Relaxed point defects in SbAsSe3 (Pnma)

Each is one defect in a periodic cell, named by the atoms that it adds and removes. Nearby atoms may have rearranged, and its site needn't be the most stable one. Unless it was free, the lattice is the bulk crystal's, which may come from another functional.

Se in place of one Sb atom (As12Sb11Se37, charge +1), relaxed in HSE06:
60
Lattice="9.6271 0 0 0 11.6163 0 0 0 13.8607" pbc="T T T"
Se 8.088 10.693 0.349
Se 8.079 2.817 0.353
Se 8.1 6.773 0.41
As 3.519 2.897 0.703
As 3.517 10.611 0.665
As 3.315 6.747 0.783
Se 4.874 1.028 1.638
Se 0.74 0.961 1.667
Se 4.751 4.865 1.705
Se 4.748 8.743 1.697
Sb 0.197 4.817 1.801
Sb 0.195 8.749 1.763
Se 1.851 2.803 2.819
Se 1.832 6.79 2.824
Se 1.848 10.79 2.817
Se 6.746 2.91 4.089
Se 6.732 6.786 4.07
Se 6.733 10.664 4.084
Sb 5.127 0.968 5.094
Sb 5.144 4.834 5.097
Sb 5.136 8.713 5.1
Se 9.594 1.013 5.327
Se 9.611 4.879 5.296
Se 9.609 8.765 5.287
As 8.196 2.879 6.236
As 8.219 6.754 6.203
As 8.202 10.615 6.222
Se 3.192 2.892 6.564
Se 3.197 6.763 6.564
Se 3.205 10.643 6.562
Se 6.38 0.983 7.343
Se 6.395 4.863 7.349
Se 6.394 8.715 7.347
As 1.372 1.003 7.664
As 1.412 4.883 7.674
As 1.406 8.736 7.682
Se 9.621 2.87 8.592
Se 9.622 6.742 8.584
Se 9.618 10.597 8.589
Sb 4.462 2.911 8.802
Sb 4.482 6.779 8.799
Sb 4.464 10.653 8.807
Se 2.872 0.96 9.84
Se 2.859 4.84 9.819
Se 2.857 8.7 9.814
Se 7.641 0.962 10.962
Se 7.683 4.847 11.022
Se 7.676 8.688 11.024
Sb 9.282 2.91 11.924
Sb 9.276 10.647 11.91
Sb 9.409 6.774 12.017
Se 4.858 6.734 12.213
Se 4.847 2.895 12.261
Se 4.835 10.57 12.273
As 6.245 4.873 13.119
As 6.253 8.702 13.13
As 6.319 1.012 13.162
Se 1.713 0.969 13.366
Se 1.585 8.738 13.439
Se 1.546 4.846 13.456

Se in place of one Sb atom (As12Sb11Se37, atomic moments summing to 0.7 μB), relaxed in HSE06:
60
Lattice="9.6271 0 0 0 11.6163 0 0 0 13.8607" pbc="T T T"
Se 7.956 10.557 0.308
Se 7.997 2.807 0.356
Se 8.042 6.761 0.39
As 3.438 6.746 0.604
As 3.553 10.601 0.58
As 3.442 2.941 0.921
Se 4.889 4.917 1.593
Se 4.851 8.735 1.602
Se 0.631 0.694 1.735
Se 4.86 1.047 1.667
Sb 0.284 8.661 1.774
Sb 0.466 4.805 2.021
Se 1.849 10.659 2.847
Se 1.939 6.85 2.857
Se 2.204 3.131 3.038
Se 6.71 2.925 4.078
Se 6.727 6.794 4.064
Se 6.728 10.671 4.061
Sb 5.104 0.976 5.066
Sb 5.088 4.836 5.086
Sb 5.127 8.72 5.065
Se 9.585 1.04 5.278
Se 9.579 4.886 5.291
Se 9.577 8.766 5.272
As 8.182 2.874 6.205
As 8.178 6.771 6.183
As 8.191 10.634 6.183
Se 3.214 2.909 6.537
Se 3.195 6.779 6.549
Se 3.208 10.641 6.542
Se 6.366 0.981 7.323
Se 6.363 4.872 7.333
Se 6.384 8.728 7.314
As 1.378 1.01 7.644
As 1.405 4.887 7.664
As 1.389 8.738 7.671
Se 0.002 2.864 8.57
Se 9.626 6.747 8.575
Se 9.618 10.62 8.567
Sb 4.486 2.916 8.789
Sb 4.465 6.781 8.797
Sb 4.449 10.661 8.795
Se 2.86 0.97 9.8
Se 2.852 4.835 9.793
Se 2.838 8.71 9.796
Se 7.641 0.962 10.968
Se 7.744 4.823 10.964
Se 7.692 8.678 10.97
Sb 9.246 10.649 11.924
Sb 9.274 2.895 11.985
Sb 9.363 6.75 12.038
Se 4.84 2.896 12.185
Se 4.798 6.664 12.194
Se 4.792 10.581 12.263
As 6.21 4.823 13.075
As 6.276 1.132 13.165
As 6.321 8.754 13.16
Se 1.634 8.732 13.425
Se 1.634 0.94 13.518
Se 1.566 4.846 13.512

Se in place of one Sb atom (As12Sb11Se37, charge -1), relaxed in HSE06:
60
Lattice="9.6271 0 0 0 11.6163 0 0 0 13.8607" pbc="T T T"
Se 7.828 3.024 0.317
Se 7.958 6.757 0.353
Se 7.946 10.691 0.369
As 3.542 6.789 0.486
As 3.545 2.821 0.584
As 3.366 10.609 0.922
Se 4.948 4.831 1.505
Se 4.953 8.626 1.519
Se 4.847 0.987 1.656
Se 0.521 1.395 1.888
Sb 0.4 4.903 1.881
Sb 0.521 8.743 2.055
Se 1.918 2.99 2.926
Se 1.956 6.727 2.936
Se 2.285 10.36 3.092
Se 6.743 2.914 4.077
Se 6.753 6.79 4.068
Se 6.672 10.658 4.067
Sb 5.144 4.844 5.036
Sb 5.077 0.971 5.071
Sb 5.057 8.736 5.084
Se 9.55 0.999 5.273
Se 9.568 4.877 5.31
Se 9.554 8.782 5.279
As 8.186 2.851 6.206
As 8.16 6.747 6.184
As 8.178 10.627 6.199
Se 3.21 2.922 6.539
Se 3.26 10.625 6.522
Se 3.172 6.751 6.554
Se 6.353 0.99 7.323
Se 6.367 4.873 7.305
Se 6.356 8.704 7.324
As 1.383 1.006 7.64
As 1.389 4.899 7.656
As 1.399 8.744 7.659
Se 0.005 10.629 8.546
Se 0.009 2.814 8.586
Se 0.025 6.759 8.584
Sb 4.449 2.917 8.794
Sb 4.448 6.792 8.797
Sb 4.509 10.653 8.803
Se 2.852 0.951 9.768
Se 2.842 4.839 9.804
Se 2.832 8.731 9.775
Se 7.811 4.822 10.898
Se 7.787 8.695 10.906
Se 7.62 0.936 10.954
Sb 9.256 2.934 11.995
Sb 9.338 6.787 12.036
Sb 9.226 10.639 12.007
Se 4.747 2.798 12.234
Se 4.714 6.925 12.171
Se 4.764 10.619 12.172
As 6.22 0.797 13.078
As 6.181 8.744 13.102
As 6.318 4.717 13.198
Se 1.578 4.806 13.431
Se 1.594 8.754 13.549
Se 1.607 0.943 13.717

One interstitial Se atom (As12Sb12Se37, charge -2), loosely relaxed in r2SCAN+rVV10:
61
Lattice="9.6271 0 0 0 11.6163 0 0 0 13.8607" pbc="T T T"
Se 8.396 10.613 0.106
Se 8.233 2.86 0.386
Se 8.193 6.796 0.38
As 3.596 2.841 0.681
As 3.634 6.752 0.718
As 3.622 10.594 0.653
Se 4.98 1.035 1.592
Se 5.03 4.86 1.637
Se 5.002 8.713 1.619
Sb 0.587 8.677 1.713
Sb 0.42 0.847 1.797
Sb 0.504 4.802 1.965
Se 2.181 10.616 2.793
Se 2.112 2.868 2.873
Se 2.207 6.7 2.92
Se 8.281 10.198 3.046
Se 6.578 2.9 4.055
Se 6.666 6.952 4.065
Se 5.735 10.84 4.127
Sb 5.108 4.942 4.907
Se 9.603 1.108 5.245
Sb 4.645 8.71 5.233
Sb 4.485 1.159 5.299
Se 9.529 4.881 5.341
Se 0.255 8.574 5.399
As 8.27 10.542 5.393
As 7.985 2.922 6.199
As 8.118 6.718 6.237
Se 2.997 10.669 6.607
Se 2.926 3.16 6.728
Se 2.933 6.703 6.725
Se 6.077 1.117 7.347
Se 6.354 4.882 7.26
Se 6.103 8.711 7.409
As 1.134 1.02 7.741
As 1.166 8.714 7.742
As 1.278 4.879 7.875
Se 9.321 10.679 8.461
Se 9.364 2.83 8.65
Se 9.369 6.864 8.671
Sb 4.314 2.95 8.946
Sb 4.401 6.835 8.897
Sb 4.434 10.676 8.881
Se 2.726 0.986 9.927
Se 2.611 4.896 10.043
Se 2.954 8.741 10.019
Se 7.839 0.982 10.914
Se 7.86 8.658 10.92
Se 7.902 4.814 10.994
Sb 9.587 10.642 11.606
Sb 9.585 2.897 11.993
Sb 9.625 6.77 12.021
Se 5.036 10.625 12.124
Se 5.004 2.843 12.174
Se 5.034 6.693 12.18
As 6.452 0.958 13.047
As 6.476 8.726 13.042
As 6.482 4.858 13.107
Se 1.949 8.713 13.22
Se 1.816 0.955 13.388
Se 1.694 4.857 13.462

One interstitial Se atom (As12Sb12Se37), loosely relaxed in r2SCAN+rVV10:
61
Lattice="9.6271 0 0 0 11.6163 0 0 0 13.8607" pbc="T T T"
Se 7.865 3.03 0.245
Se 7.943 6.745 0.254
Se 7.912 10.629 0.358
As 3.232 2.952 0.703
As 3.418 6.602 0.715
As 3.088 10.927 0.933
Se 4.755 4.729 1.598
Se 5.331 8.019 1.621
Se 4.624 1.143 1.671
Sb 0.04 8.717 1.745
Sb 9.484 1.165 1.762
Sb 0.186 4.937 1.835
Se 1.752 2.95 2.785
Se 1.835 6.811 2.796
Se 3.911 9.487 2.761
Se 1.446 10.894 2.826
Se 6.931 2.882 4.007
Se 7.053 6.722 4.117
Se 7.037 10.601 4.072
Sb 5.346 0.909 5.038
Sb 5.309 4.799 5.071
Se 0.208 1.033 5.281
Se 0.244 4.84 5.285
Se 0.24 8.715 5.286
Sb 5.437 8.659 5.256
As 8.435 2.845 6.225
As 8.485 6.692 6.225
As 8.478 10.604 6.219
Se 3.448 2.86 6.51
Se 3.424 6.756 6.543
Se 3.469 10.574 6.558
Se 6.627 0.93 7.327
Se 6.588 4.826 7.355
Se 6.745 8.697 7.493
As 1.638 0.946 7.687
As 1.662 4.843 7.672
As 1.661 8.708 7.682
Se 0.198 2.812 8.573
Se 0.265 6.686 8.641
Se 0.238 10.594 8.623
Sb 4.766 2.872 8.793
Sb 4.746 6.738 8.838
Sb 4.744 10.623 8.875
Se 3.053 0.934 9.809
Se 3.095 4.772 9.813
Se 3.082 8.677 9.83
Se 7.594 4.892 10.826
Se 7.67 8.743 10.821
Se 7.569 0.946 10.901
Sb 9.242 2.937 11.873
Sb 9.335 6.825 11.887
Sb 9.303 10.65 11.962
Se 4.679 2.842 12.104
Se 4.702 6.765 12.11
Se 4.657 10.623 12.228
As 6.172 4.827 12.924
As 6.169 8.714 12.935
As 6.087 0.978 12.984
Se 1.303 1.058 13.421
Se 1.438 4.874 13.356
Se 1.452 8.745 13.407

One interstitial Se atom (As12Sb12Se37, charge +2), relaxed in r2SCAN+rVV10:
61
Lattice="9.6271 0 0 0 11.6163 0 0 0 13.8607" pbc="T T T"
Se 7.875 2.889 0.462
Se 7.895 6.739 0.454
Se 7.699 10.653 0.714
As 3.207 2.881 0.845
As 3.196 6.709 0.827
As 3.195 10.642 0.825
Se 4.692 4.898 1.702
Se 4.667 8.737 1.698
Se 4.652 0.992 1.759
Sb 0.073 4.822 1.902
Sb 0.124 0.965 2.037
Sb 0.104 8.673 1.977
Se 1.803 6.769 2.933
Se 1.792 2.936 2.967
Se 1.783 10.626 2.977
Se 6.963 2.921 4.004
Se 6.934 6.842 3.998
Se 6.955 10.684 4.078
Sb 5.359 4.901 4.872
Sb 5.24 1 5.038
Sb 5.13 8.703 5.163
Se 0.194 1.061 5.341
Se 0.167 4.957 5.301
Se 0.173 8.778 5.281
As 8.336 10.655 6.095
As 8.374 3.01 6.232
As 8.414 6.848 6.164
Se 3.321 2.938 6.5
Se 3.428 6.809 6.559
Se 3.441 10.676 6.554
Se 6.559 1.041 7.333
Se 6.575 4.889 7.274
Se 6.565 8.743 7.325
As 1.685 1.237 7.549
As 1.553 4.953 7.762
As 1.684 8.669 7.789
Se 0.189 2.954 8.599
Se 0.144 6.783 8.648
Sb 4.868 3.092 8.654
Se 0.19 10.613 8.731
Sb 4.866 10.707 8.772
Sb 4.725 6.819 8.903
Se 3.287 1.098 9.746
Se 3.078 4.865 9.826
Se 3.104 8.723 9.843
Se 1.289 11.346 10.663
Se 7.554 4.788 10.971
Se 7.573 8.668 10.998
Se 7.454 0.909 11.062
Sb 9.158 2.828 12.031
Sb 9.211 6.747 12.047
Se 4.641 2.884 12.267
Se 4.649 6.745 12.252
Se 4.615 10.6 12.299
Sb 8.9 10.559 12.295
As 6.081 4.832 13.144
As 5.983 1.002 13.219
As 5.955 8.691 13.267
Se 1.46 4.816 13.532
Se 1.358 8.764 13.525
Se 1.413 0.978 13.611

One interstitial Se atom (As12Sb12Se37, charge -1, atomic moments summing to 0.6 μB), relaxed in r2SCAN+rVV10:
61
Lattice="9.6271 0 0 0 11.6163 0 0 0 13.8607" pbc="T T T"
Se 8.199 10.633 0.222
Se 8.148 2.882 0.381
Se 8.113 6.83 0.366
As 3.465 2.924 0.691
As 3.495 6.763 0.679
As 3.488 10.654 0.662
Se 4.858 1.116 1.587
Se 4.917 4.885 1.628
Se 4.873 8.697 1.574
Sb 0.47 8.723 1.663
Sb 0.338 0.933 1.827
Sb 0.321 4.85 1.88
Se 1.973 2.939 2.848
Se 2.015 6.781 2.848
Se 2.044 10.656 2.802
Se 8.12 10.014 3.343
Se 5.699 10.781 3.917
Se 6.73 2.882 4.009
Se 6.73 6.887 4.043
Sb 5.217 4.885 4.9
Sb 4.746 8.661 5.186
Se 0.122 1.027 5.262
Sb 4.729 1.189 5.256
Se 0.019 4.886 5.318
Se 0.398 8.66 5.449
As 8.472 10.523 5.711
As 8.131 2.873 6.202
As 8.198 6.657 6.238
Se 3.176 10.674 6.609
Se 3.043 3.082 6.717
Se 3.044 6.674 6.712
Se 6.488 4.843 7.243
Se 6.297 1.057 7.311
Se 6.224 8.702 7.356
As 1.31 1.001 7.776
As 1.371 4.856 7.828
As 1.354 8.715 7.782
Se 9.496 10.646 8.536
Se 9.474 2.8 8.642
Se 9.509 6.824 8.666
Sb 4.505 6.806 8.886
Sb 4.61 10.637 8.851
Sb 4.381 2.927 8.972
Se 2.846 0.948 9.931
Se 2.727 4.86 10
Se 3.1 8.724 10.02
Se 7.723 0.994 10.912
Se 7.741 8.702 10.893
Se 7.792 4.828 10.95
Sb 9.427 10.669 11.742
Sb 9.467 2.915 11.965
Sb 9.472 6.796 11.955
Se 4.897 2.884 12.18
Se 4.936 6.692 12.178
Se 4.929 10.666 12.158
As 6.337 0.999 13.062
As 6.367 4.865 13.084
As 6.364 8.752 13.054
Se 1.828 8.749 13.221
Se 1.679 0.964 13.406
Se 1.562 4.882 13.409

One interstitial Se atom (As12Sb12Se37, charge +1, atomic moments summing to 0.7 μB), loosely relaxed in r2SCAN+rVV10:
61
Lattice="9.6271 0 0 0 11.6163 0 0 0 13.8607" pbc="T T T"
Se 7.951 6.769 0.245
Se 7.896 3.029 0.265
Se 7.919 10.617 0.339
As 3.217 2.946 0.694
As 3.341 6.603 0.668
As 3.089 10.956 0.835
Se 4.711 4.747 1.572
Se 5.343 7.972 1.608
Se 4.622 1.151 1.651
Sb 9.512 1.158 1.729
Sb 0.064 8.73 1.744
Sb 0.16 4.938 1.866
Se 4.064 9.576 2.691
Se 1.747 2.952 2.783
Se 1.869 6.829 2.779
Se 1.513 10.882 2.8
Se 6.927 2.874 4.018
Se 7.018 6.721 4.132
Se 6.994 10.582 4.119
Sb 5.321 0.906 5.082
Sb 5.312 4.787 5.066
Se 0.213 0.998 5.275
Se 0.242 4.853 5.274
Sb 5.38 8.635 5.309
Se 0.237 8.707 5.282
As 8.437 2.846 6.196
As 8.473 6.7 6.222
As 8.471 10.594 6.226
Se 3.436 2.852 6.522
Se 3.416 6.749 6.558
Se 3.476 10.581 6.581
Se 6.643 0.923 7.334
Se 6.588 4.804 7.353
Se 6.73 8.696 7.518
As 1.644 0.952 7.687
As 1.65 4.83 7.686
As 1.647 8.691 7.691
Se 0.19 2.814 8.574
Se 0.256 6.685 8.642
Se 0.233 10.595 8.632
Sb 4.746 2.868 8.804
Sb 4.739 6.736 8.846
Sb 4.729 10.629 8.921
Se 3.029 0.931 9.833
Se 3.08 4.776 9.826
Se 3.066 8.669 9.842
Se 7.594 4.88 10.827
Se 7.672 8.745 10.84
Se 7.579 0.969 10.902
Sb 9.222 2.944 11.838
Sb 9.343 6.824 11.868
Sb 9.306 10.668 11.939
Se 4.694 2.852 12.097
Se 4.718 6.743 12.083
Se 4.678 10.628 12.218
As 6.149 4.823 12.942
As 6.085 0.983 13.004
As 6.172 8.694 12.964
Se 1.341 1.056 13.389
Se 1.463 4.915 13.412
Se 1.488 8.747 13.403

One interstitial Se atom (As12Sb12Se37, charge +2), relaxed in HSE06:
61
Lattice="9.6271 0 0 0 11.6163 0 0 0 13.8607" pbc="T T T"
Se 7.895 2.868 0.475
Se 7.92 6.736 0.494
Se 7.733 10.648 0.682
As 3.186 6.687 0.808
As 3.201 10.653 0.829
As 3.213 2.876 0.851
Se 4.648 4.895 1.717
Se 4.623 8.733 1.685
Se 4.632 0.989 1.751
Sb 0.085 4.82 1.882
Sb 0.17 0.956 2.013
Sb 0.127 8.677 1.958
Se 1.795 2.921 2.929
Se 1.779 6.767 2.894
Se 1.79 10.622 2.958
Se 6.972 2.918 4.034
Se 6.869 6.817 4.043
Se 6.948 10.696 4.097
Sb 5.344 4.881 4.915
Sb 5.281 0.956 5.038
Se 0.104 8.743 5.249
Sb 5.028 8.712 5.249
Se 0.181 1.088 5.349
Se 0.126 4.951 5.264
As 8.354 3.016 6.137
As 8.346 6.844 6.068
As 8.308 10.625 6.086
Se 3.29 2.928 6.491
Se 3.501 6.808 6.536
Se 3.472 10.69 6.55
Se 6.547 1.03 7.307
Se 6.522 4.861 7.274
Se 6.564 8.763 7.294
As 1.656 1.326 7.52
As 1.534 4.979 7.768
As 1.632 8.653 7.884
Se 0.234 3.023 8.599
Sb 4.825 3.111 8.594
Se 0.163 6.784 8.698
Se 0.222 10.559 8.746
Sb 4.874 10.744 8.727
Sb 4.739 6.838 8.859
Se 3.273 1.065 9.735
Se 3.118 4.897 9.759
Se 3.136 8.734 9.81
Se 1.319 11.372 10.629
Se 7.57 4.793 11.047
Se 7.489 0.904 11.105
Se 7.593 8.662 11.069
Sb 9.142 2.83 12.078
Sb 9.197 6.764 12.111
Se 4.691 2.892 12.267
Se 4.693 6.729 12.268
Sb 8.917 10.549 12.299
Se 4.66 10.588 12.324
As 6.09 4.831 13.149
As 6.017 1.005 13.22
As 5.954 8.703 13.323
Se 1.36 8.766 13.534
Se 1.433 0.976 13.614
Se 1.461 4.807 13.551

One interstitial Se atom (As12Sb12Se37, charge +1, atomic moments summing to 0.7 μB), relaxed in HSE06:
61
Lattice="9.6271 0 0 0 11.6163 0 0 0 13.8607" pbc="T T T"
Se 7.915 3.056 0.247
Se 7.968 6.794 0.238
Se 7.973 10.626 0.33
As 3.229 2.962 0.747
As 3.348 6.59 0.739
As 3.133 10.992 0.919
Se 4.691 4.741 1.609
Se 5.299 7.948 1.601
Sb 9.523 1.144 1.722
Se 4.579 1.175 1.706
Sb 0.049 8.745 1.666
Sb 0.166 4.956 1.823
Se 1.718 2.971 2.747
Se 1.857 6.845 2.742
Se 4.218 9.657 2.685
Se 1.516 10.878 2.762
Se 6.886 2.855 4.079
Se 6.99 6.719 4.181
Se 6.965 10.559 4.195
Sb 5.301 0.905 5.132
Sb 5.318 4.766 5.116
Se 0.133 0.98 5.278
Se 0.182 4.844 5.308
Se 0.167 8.696 5.299
Sb 5.363 8.618 5.362
As 8.413 2.812 6.238
As 8.429 6.679 6.222
As 8.446 10.567 6.243
Se 3.43 2.838 6.521
Se 3.382 6.741 6.584
Se 3.449 10.55 6.581
Se 6.624 0.913 7.345
Se 6.57 4.808 7.373
Se 6.72 8.7 7.521
As 1.622 0.948 7.668
As 1.623 4.859 7.669
As 1.62 8.69 7.687
Se 0.206 2.792 8.549
Se 0.275 6.681 8.642
Se 0.257 10.594 8.63
Sb 4.727 2.868 8.767
Sb 4.683 6.729 8.852
Sb 4.686 10.618 8.882
Se 3.02 0.933 9.77
Se 3.088 4.772 9.793
Se 3.032 8.67 9.809
Se 7.639 0.974 10.93
Se 7.633 4.888 10.855
Se 7.718 8.755 10.868
Sb 9.27 2.965 11.911
Sb 9.391 6.825 11.936
Se 4.782 6.783 12.043
Sb 9.367 10.661 11.994
Se 4.756 2.852 12.065
Se 4.755 10.656 12.118
As 6.21 8.69 12.842
As 6.149 0.976 12.876
As 6.206 4.81 12.853
Se 1.313 1.052 13.413
Se 1.409 4.901 13.394
Se 1.458 8.739 13.373

One interstitial Se atom (As12Sb12Se37), relaxed in HSE06:
61
Lattice="9.6271 0 0 0 11.6163 0 0 0 13.8607" pbc="T T T"
Se 7.871 3.042 0.226
Se 7.945 6.783 0.251
Se 7.935 10.637 0.345
As 3.241 2.933 0.739
As 3.432 6.585 0.748
As 3.109 10.938 0.982
Se 4.722 4.703 1.615
Se 5.281 7.963 1.64
Se 4.577 1.147 1.718
Sb 9.488 1.168 1.732
Sb 0.016 8.72 1.686
Sb 0.163 4.95 1.794
Se 1.716 2.972 2.731
Se 1.819 6.814 2.73
Se 3.934 9.484 2.756
Se 1.442 10.906 2.775
Se 6.902 2.874 4.061
Se 7.004 10.59 4.135
Se 7.041 6.728 4.168
Sb 5.352 0.916 5.104
Sb 5.338 4.786 5.111
Se 0.16 1.006 5.288
Se 0.201 4.845 5.312
Se 0.201 8.714 5.311
Sb 5.44 8.651 5.296
As 8.465 6.696 6.234
As 8.451 10.586 6.224
As 8.433 2.818 6.262
Se 3.467 2.859 6.506
Se 3.417 6.742 6.571
Se 3.473 10.56 6.582
Se 6.626 0.933 7.349
Se 6.59 4.825 7.366
Se 6.728 8.695 7.501
As 1.65 0.937 7.68
As 1.662 4.872 7.657
As 1.67 8.712 7.683
Se 0.223 2.794 8.546
Se 0.301 6.685 8.639
Se 0.279 10.593 8.616
Sb 4.746 2.879 8.762
Sb 4.708 6.737 8.842
Sb 4.712 10.625 8.885
Se 3.059 0.946 9.774
Se 3.104 4.769 9.784
Se 3.083 8.675 9.813
Se 7.606 0.961 10.926
Se 7.627 4.899 10.861
Se 7.68 8.757 10.855
Sb 9.279 2.962 11.928
Sb 9.368 6.824 11.953
Sb 9.318 10.667 12.002
Se 4.737 2.853 12.064
Se 4.748 6.785 12.067
Se 4.72 10.645 12.128
As 6.191 8.713 12.829
As 6.125 0.966 12.885
As 6.187 4.812 12.86
Se 1.378 4.874 13.338
Se 1.274 1.053 13.422
Se 1.432 8.744 13.399

One interstitial Se atom (As12Sb12Se37, charge -1, atomic moments summing to 0.6 μB), relaxed in HSE06:
61
Lattice="9.6271 0 0 0 11.6163 0 0 0 13.8607" pbc="T T T"
Se 8.204 10.62 0.213
Se 8.125 6.833 0.347
Se 8.172 2.877 0.37
As 3.483 10.645 0.649
As 3.467 2.915 0.676
As 3.501 6.769 0.673
Se 4.815 1.11 1.596
Se 4.876 4.881 1.62
Sb 0.487 8.728 1.625
Se 4.839 8.698 1.573
Sb 0.357 0.935 1.788
Sb 0.342 4.851 1.845
Se 2.034 10.651 2.746
Se 1.959 2.938 2.788
Se 2.011 6.779 2.786
Se 8.131 10.035 3.342
Se 5.701 10.773 3.939
Se 6.718 2.886 4.049
Se 6.711 6.883 4.091
Sb 5.236 4.888 4.912
Sb 4.754 8.669 5.219
Se 0.1 1.021 5.275
Sb 4.763 1.192 5.274
Se 9.625 4.868 5.34
Se 0.401 8.716 5.473
As 8.459 10.541 5.68
As 8.129 2.846 6.215
As 8.186 6.602 6.265
Se 3.218 10.673 6.624
Se 3.053 3.086 6.733
Se 3.022 6.677 6.727
Se 6.516 4.857 7.22
Se 6.302 1.08 7.295
Se 6.189 8.681 7.37
As 1.29 0.988 7.787
As 1.388 4.86 7.824
As 1.305 8.734 7.778
Se 9.502 10.661 8.546
Se 9.487 2.77 8.637
Se 9.519 6.834 8.657
Sb 4.605 10.627 8.844
Sb 4.476 6.82 8.858
Sb 4.328 2.921 8.971
Se 2.849 0.938 9.9
Se 2.72 4.856 9.971
Se 3.155 8.734 10.017
Se 7.751 8.704 10.93
Se 7.731 0.996 10.962
Se 7.816 4.824 10.995
Sb 9.403 10.669 11.762
Sb 9.464 2.914 11.991
Sb 9.463 6.787 11.979
Se 4.937 2.888 12.19
Se 4.973 6.691 12.172
Se 4.96 10.673 12.161
As 6.368 8.756 13.043
As 6.339 0.998 13.068
As 6.366 4.873 13.089
Se 1.835 8.76 13.223
Se 1.673 0.956 13.404
Se 1.548 4.886 13.401

One interstitial Se atom (As12Sb12Se37, charge -2), relaxed in HSE06:
61
Lattice="9.6271 0 0 0 11.6163 0 0 0 13.8607" pbc="T T T"
Se 8.386 10.627 0.207
Se 8.259 2.914 0.379
Se 8.196 6.82 0.355
As 3.564 2.882 0.673
As 3.545 10.66 0.698
As 3.51 6.809 0.796
Se 4.848 1.051 1.643
Se 4.865 8.761 1.634
Se 4.915 4.865 1.665
Sb 0.468 8.805 1.653
Sb 0.367 0.99 1.751
Sb 0.413 4.848 1.935
Se 2.068 10.668 2.717
Se 1.979 2.917 2.842
Se 2.095 6.778 2.863
Se 8.197 9.852 3.209
Se 6.713 2.911 3.962
Se 6.572 6.925 3.956
Se 5.713 10.825 4.129
Sb 5.164 4.87 4.655
Sb 4.725 8.632 5.124
Se 0.058 0.902 5.266
Se 9.62 4.853 5.344
Sb 4.495 1.029 5.428
Se 0.513 8.687 5.46
As 8.449 10.41 5.527
As 7.974 2.948 6.139
As 8.185 6.592 6.299
Se 2.91 6.662 6.72
Se 3.127 10.65 6.699
Se 2.934 3.149 6.812
Se 6.531 4.841 7.109
Se 6.152 1.228 7.349
Se 6.113 8.605 7.345
As 1.095 0.948 7.685
As 1.167 8.708 7.786
As 1.326 4.775 7.862
Se 9.335 10.646 8.481
Se 9.37 2.748 8.611
Se 9.294 6.881 8.568
Sb 4.485 6.862 8.734
Sb 4.55 10.706 8.918
Sb 4.194 2.962 9.08
Se 2.811 0.91 9.958
Se 3.242 8.727 10.035
Se 2.547 4.854 10.058
Se 7.796 1.012 11.001
Se 7.851 4.822 11
Se 7.9 8.719 10.988
Sb 9.563 10.684 11.753
Sb 9.505 2.954 11.957
Sb 0.121 6.841 12.126
Se 5.079 6.753 12.143
Se 5.058 10.669 12.137
Se 4.976 2.844 12.254
As 6.517 4.979 13.036
As 6.455 8.75 12.989
As 6.403 0.992 13.057
Se 1.904 8.712 13.068
Se 1.717 1.003 13.397
Se 1.624 4.892 13.477

One interstitial As atom (As13Sb12Se36, charge +3), loosely relaxed in r2SCAN+rVV10:
61
Lattice="9.6271 0 0 0 11.6163 0 0 0 13.8607" pbc="T T T"
Se 8.219 2.876 0.335
Se 8.176 6.739 0.334
Se 8.145 10.663 0.366
As 3.559 6.559 0.598
As 3.525 10.859 0.626
As 3.522 2.897 0.764
Se 4.974 4.815 1.634
Se 4.992 8.728 1.58
Se 4.954 1.036 1.655
As 0.926 8.694 1.722
Sb 0.373 0.949 1.896
Sb 0.374 4.869 1.859
Sb 7.574 8.697 2.359
Se 2.084 6.851 2.83
Se 2.093 10.583 2.829
Se 2.055 2.926 2.886
Se 6.642 2.885 4.072
Se 6.679 6.696 4.083
Se 6.716 10.699 4.066
Se 0.018 0.991 5.234
Sb 4.902 1.028 5.193
Sb 4.918 4.745 5.176
Se 0.005 4.845 5.224
Se 0.025 8.731 5.212
Sb 4.945 8.682 5.201
As 8.185 2.875 6.091
As 8.228 6.74 6.134
As 8.236 10.6 6.123
Se 3.243 2.874 6.542
Se 3.21 6.765 6.546
Se 3.21 10.597 6.567
Se 6.365 0.947 7.349
Se 6.377 4.825 7.334
Se 6.415 8.692 7.339
As 1.372 0.957 7.734
As 1.362 4.846 7.735
As 1.42 8.72 7.737
Se 9.6 2.843 8.608
Se 9.605 6.701 8.617
Se 9.614 10.611 8.622
Sb 4.551 6.756 8.83
Sb 4.576 10.641 8.833
Sb 4.571 2.873 8.882
Se 2.891 0.935 9.843
Se 2.882 4.809 9.832
Se 2.88 8.686 9.844
Se 7.801 0.927 10.925
Se 7.825 4.823 10.921
Se 7.817 8.692 10.876
Sb 9.44 2.885 11.831
Sb 9.516 6.807 11.879
Sb 9.488 10.59 11.901
Se 4.913 6.682 12.139
Se 4.891 10.66 12.132
Se 4.937 2.861 12.153
As 6.261 8.734 12.96
As 6.363 1.008 13.073
As 6.386 4.789 13.078
Se 1.852 8.709 13.355
Se 1.77 0.916 13.499
Se 1.751 4.87 13.454
